Relaxed structures: P63/mmc CuAlO2(10-10) on Fd-3m Si(110)

2 cells of CuAlO2(10-10) on 3 of Si(110), with [1-210] along [001]; the film is strained by +2.0% and −4.2% in the plane and +0.6% along its normal. The learned potential PET-MAD placed the film on the substrate, for up to three pairs of terminations. DFT then relaxed up to 6 Å on each side of the interface, with the rest of the substrate held and the rest of the film rigid, and the same atoms of each slab alone.

The interface (32 Al, 32 Cu, 6 H, 64 O and 72 Si atoms), relaxed in r2SCAN+rVV10:
206
Lattice="0 5.431 0 -11.5209 0 0 0 0 56" pbc="T T F"
H -11.513 2.223 6.557
H -7.673 2.223 6.557
H -3.832 2.223 6.557
H -9.589 4.58 6.557
H -5.749 4.58 6.557
H -1.909 4.58 6.557
Si -9.593 0.02 7.773
Si -5.753 0.02 7.773
Si -1.913 0.02 7.773
Si -11.513 1.355 7.774
Si -7.672 1.355 7.774
Si -3.832 1.355 7.774
Si -11.515 2.723 9.674
Si -7.675 2.723 9.674
Si -3.834 2.723 9.674
Si -9.594 4.077 9.672
Si -5.754 4.077 9.672
Si -1.914 4.077 9.672
Si -9.599 0.004 11.587
Si -5.758 0.004 11.587
Si -1.918 0.004 11.587
Si -11.517 1.359 11.586
Si -7.677 1.359 11.586
Si -3.836 1.359 11.586
Si -7.681 2.716 13.5
Si -3.84 2.716 13.5
Si 0 2.716 13.5
Si -9.601 4.073 13.5
Si -5.76 4.073 13.5
Si -1.92 4.073 13.5
Si -9.601 0 15.421
Si -5.76 0 15.421
Si -1.92 0 15.421
Si -7.681 1.358 15.421
Si -3.84 1.358 15.421
Si 0 1.358 15.421
Si -7.681 2.716 17.341
Si -3.84 2.716 17.341
Si 0 2.716 17.341
Si -9.601 4.073 17.341
Si -5.76 4.073 17.341
Si -1.92 4.073 17.341
Si -9.601 0 19.261
Si -5.76 0 19.261
Si -1.92 0 19.261
Si -7.681 1.358 19.261
Si -3.84 1.358 19.261
Si 0 1.358 19.261
Si -7.681 2.716 21.181
Si -3.84 2.716 21.181
Si 0 2.716 21.181
Si -9.601 4.073 21.181
Si -5.76 4.073 21.181
Si -1.92 4.073 21.181
Si -9.601 0 23.101
Si -5.76 0 23.101
Si -1.92 0 23.101
Si -7.681 1.358 23.101
Si -3.84 1.358 23.101
Si 0 1.358 23.101
Si -11.514 2.709 25.02
Si -7.691 2.709 25.02
Si -3.842 2.747 24.996
Si -9.602 4.076 25.027
Si -5.787 4.076 25.041
Si -1.897 4.076 25.041
Si -3.842 1.25 26.821
Si -9.603 0.003 26.932
Si -5.822 0.028 26.963
Si -1.863 0.028 26.963
Si -11.47 1.396 26.965
Si -7.735 1.397 26.965
Si -3.844 2.787 28.499
Si -5.899 3.876 28.689
Si -1.788 3.875 28.688
Si -11.316 2.711 28.886
Si -7.891 2.711 28.886
Si -9.604 4.303 28.958
O -5.76 4.276 30.405
O -1.927 4.275 30.404
O -5.679 1.46 30.632
Cu -3.844 1.486 30.582
O -2.009 1.46 30.631
Cu -3.844 4.263 30.695
Cu -9.605 4.479 31.25
Al -6.757 2.793 31.263
Al -0.931 2.792 31.262
Al -6.613 0.145 31.41
Al -1.075 0.145 31.41
O -11.489 1.452 32.138
Cu -9.605 1.454 32.132
O -7.72 1.452 32.138
O -7.665 4.205 32.053
O -0.023 4.205 32.054
O -5.715 0.108 33.025
Cu -3.844 0.11 33.042
O -1.973 0.108 33.024
O -5.735 2.842 32.966
Cu -3.844 2.843 33.004
O -1.953 2.842 32.966
Al -6.728 1.483 33.803
Al -0.961 1.483 33.803
Al -6.758 4.179 33.776
Al -0.931 4.179 33.776
O -11.487 0.114 34.609
Cu -9.605 0.13 34.623
O -7.723 0.114 34.61
O -11.484 2.83 34.61
Cu -9.605 2.813 34.631
O -7.726 2.831 34.61
O -5.734 1.475 35.439
O -1.956 1.476 35.439
O -5.736 4.185 35.437
O -1.954 4.186 35.436
Cu -3.845 1.476 35.458
Cu -3.845 4.184 35.453
Al -6.725 0.115 36.262
Al -0.965 0.115 36.261
Al -6.725 2.83 36.262
Al -0.965 2.83 36.261
O -11.492 1.466 37.087
Cu -9.604 1.472 37.085
O -7.716 1.481 37.087
O -11.492 4.181 37.087
Cu -9.604 4.187 37.085
O -7.716 4.196 37.087
O -5.733 0.108 37.908
Cu -3.845 0.114 37.911
O -1.956 0.123 37.907
O -5.733 2.823 37.908
Cu -3.845 2.83 37.911
O -1.956 2.839 37.907
Al -6.725 1.473 38.732
Al -0.965 1.472 38.731
Al -6.725 4.188 38.732
Al -0.965 4.188 38.731
O -11.492 0.108 39.557
Cu -9.604 0.114 39.554
O -7.716 0.123 39.557
O -11.492 2.823 39.557
Cu -9.604 2.83 39.554
O -7.716 2.838 39.557
O -5.733 1.466 40.377
Cu -3.845 1.472 40.381
O -1.956 1.481 40.377
O -5.733 4.181 40.377
Cu -3.845 4.187 40.381
O -1.956 4.197 40.377
Al -6.725 0.115 41.202
Al -0.965 0.115 41.201
Al -6.725 2.83 41.202
Al -0.965 2.83 41.201
O -11.492 1.466 42.026
Cu -9.604 1.472 42.024
O -7.716 1.481 42.026
O -11.492 4.181 42.026
Cu -9.604 4.187 42.024
O -7.716 4.196 42.026
O -5.733 0.108 42.847
O -1.956 0.123 42.846
O -5.733 2.823 42.847
O -1.956 2.839 42.846
Cu -3.845 0.114 42.85
Cu -3.845 2.83 42.85
Al -6.725 1.473 43.671
Al -0.965 1.472 43.67
Al -6.725 4.188 43.671
Al -0.965 4.188 43.67
O -11.505 0.114 44.493
Cu -9.605 0.114 44.493
O -7.706 0.115 44.493
O -11.505 2.83 44.493
Cu -9.605 2.829 44.493
O -7.706 2.83 44.493
O -5.716 1.471 45.337
O -1.968 1.473 45.337
O -5.716 4.187 45.337
O -1.968 4.188 45.337
Cu -3.843 1.47 45.35
Cu -3.843 4.186 45.35
Al -6.705 0.114 46.143
Al -0.983 0.114 46.144
Al -6.705 2.83 46.143
Al -0.983 2.83 46.144
O -11.492 1.472 46.91
Cu -9.605 1.47 46.923
O -7.717 1.472 46.91
O -11.492 4.187 46.91
Cu -9.605 4.185 46.923
O -7.717 4.187 46.91
Cu -3.843 0.111 47.813
Cu -3.843 2.826 47.813
O -5.75 0.113 47.915
O -1.935 0.115 47.915
O -5.75 2.829 47.915
O -1.935 2.83 47.915
Al -6.929 1.473 48.597
Al -0.756 1.472 48.597
Al -6.929 4.188 48.597
Al -0.756 4.188 48.597
O -11.473 0.114 49.424
Cu -9.605 0.112 49.439
O -7.736 0.114 49.419
O -11.473 2.83 49.424
Cu -9.605 2.828 49.439
O -7.736 2.83 49.419

The strained slab of P63/mmc CuAlO2(10-10) alone (32 Al, 32 Cu and 64 O atoms), relaxed in r2SCAN+rVV10:
128
Lattice="0 5.431 0 -11.5209 0 0 0 0 32" pbc="T T F"
O -5.716 1.469 6.551
Cu -3.848 1.469 6.566
O -1.979 1.469 6.551
O -5.716 4.185 6.551
Cu -3.848 4.184 6.566
O -1.979 4.185 6.55
Al -6.515 0.112 7.378
Al -1.18 0.111 7.377
Al -6.515 2.827 7.378
Al -1.18 2.827 7.377
O -11.515 1.469 8.063
O -7.701 1.469 8.063
O -11.515 4.184 8.063
O -7.701 4.185 8.063
Cu -9.608 1.468 8.181
Cu -9.608 4.184 8.181
Cu -3.848 0.111 9.05
Cu -3.847 2.826 9.05
O -5.735 0.112 9.059
O -1.96 0.111 9.058
O -5.735 2.827 9.059
O -1.96 2.826 9.058
Al -6.751 1.469 9.822
Al -0.944 1.469 9.822
Al -6.751 4.185 9.822
Al -0.944 4.184 9.822
O -11.481 0.111 10.634
Cu -9.608 0.111 10.624
O -7.735 0.112 10.635
O -11.482 2.827 10.634
Cu -9.608 2.826 10.624
O -7.735 2.828 10.634
O -5.748 1.469 11.474
Cu -3.848 1.469 11.473
O -1.948 1.47 11.473
O -5.748 4.184 11.474
Cu -3.848 4.184 11.473
O -1.948 4.185 11.473
Al -6.729 0.112 12.297
Al -0.969 0.112 12.297
Al -6.729 2.827 12.297
Al -0.969 2.827 12.297
O -11.496 1.462 13.122
Cu -9.608 1.469 13.12
O -7.72 1.477 13.122
O -11.496 4.178 13.122
Cu -9.608 4.184 13.12
O -7.72 4.193 13.122
O -5.736 0.105 13.943
Cu -3.849 0.111 13.946
O -1.96 0.12 13.942
O -5.736 2.82 13.943
Cu -3.849 2.826 13.946
O -1.96 2.835 13.942
Al -6.729 1.469 14.767
Al -0.969 1.469 14.766
Al -6.729 4.185 14.767
Al -0.969 4.185 14.766
O -11.496 0.105 15.592
Cu -9.608 0.111 15.589
O -7.72 0.12 15.592
O -11.496 2.82 15.592
Cu -9.608 2.826 15.589
O -7.72 2.835 15.592
O -5.736 1.462 16.413
Cu -3.849 1.469 16.416
O -1.96 1.478 16.412
O -5.736 4.178 16.413
Cu -3.849 4.184 16.416
O -1.96 4.193 16.412
Al -6.729 0.112 17.237
Al -0.969 0.112 17.236
Al -6.729 2.827 17.237
Al -0.969 2.827 17.236
O -11.496 1.462 18.062
Cu -9.608 1.469 18.059
O -7.72 1.477 18.062
O -11.496 4.178 18.062
Cu -9.608 4.184 18.059
O -7.72 4.193 18.062
O -5.736 0.105 18.882
Cu -3.849 0.111 18.886
O -1.96 0.12 18.881
O -5.736 2.82 18.882
Cu -3.849 2.826 18.886
O -1.96 2.835 18.881
Al -6.729 1.469 19.706
Al -0.969 1.469 19.706
Al -6.729 4.185 19.706
Al -0.969 4.185 19.706
O -11.508 0.111 20.529
Cu -9.609 0.11 20.528
O -7.709 0.112 20.528
O -11.508 2.826 20.529
Cu -9.609 2.826 20.528
O -7.709 2.827 20.528
O -5.72 1.468 21.372
Cu -3.846 1.467 21.385
O -1.972 1.469 21.372
O -5.72 4.183 21.372
Cu -3.846 4.183 21.385
O -1.972 4.185 21.372
Al -6.709 0.111 22.178
Al -0.987 0.111 22.179
Al -6.709 2.827 22.178
Al -0.987 2.827 22.179
O -11.495 1.468 22.945
O -7.721 1.468 22.946
O -11.495 4.184 22.945
O -7.721 4.184 22.946
Cu -9.608 1.466 22.958
Cu -9.608 4.182 22.958
Cu -3.846 0.107 23.848
Cu -3.846 2.823 23.848
O -5.753 0.11 23.951
O -1.939 0.112 23.95
O -5.753 2.825 23.951
O -1.939 2.827 23.95
Al -6.933 1.469 24.633
Al -0.76 1.469 24.633
Al -6.933 4.185 24.633
Al -0.76 4.184 24.633
O -11.477 0.111 25.459
Cu -9.608 0.109 25.474
O -7.739 0.111 25.454
O -11.477 2.826 25.459
Cu -9.608 2.824 25.474
O -7.739 2.826 25.454
